Relaxed crystal structures

ScSi2 (Cmcm), relaxed in r2SCAN:
{"group": "Cmcm", "cell": {"a": 3.742, "b": 14.718, "c": 3.668}, "sites": [["Sc", "4c", 0, 0.1031, 0.25], ["Si", "4c", 0, 0.4495, 0.25], ["Si", "4c", 0, 0.7492, 0.25]]}

ScCo2 (P63/mmc), relaxed in r2SCAN:
{"group": "P6_3/mmc", "cell": {"a": 4.847, "c": 8.112}, "sites": [["Sc", "4f", "1/3", "2/3", 0.0634], ["Co", "2a", 0, 0, 0], ["Co", "6h", 0.8326, 0.6652, 0.25]]}

ScCo2 (P63/mmc), no spin, relaxed in r2SCAN:
{"group": "P6_3/mmc", "cell": {"a": 4.786, "c": 7.855}, "sites": [["Sc", "4f", "1/3", "2/3", 0.0661], ["Co", "2a", 0, 0, 0], ["Co", "6h", 0.8313, 0.6626, 0.25]]}

ScFe2 (Fd-3m), relaxed in PBEsol:
{"group": "Fd-3m", "origin": 2, "cell": {"a": 6.844}, "sites": [["Sc", "8a", 0.125, 0.125, 0.125], ["Fe", "16d", 0.5, 0.5, 0.5]]}
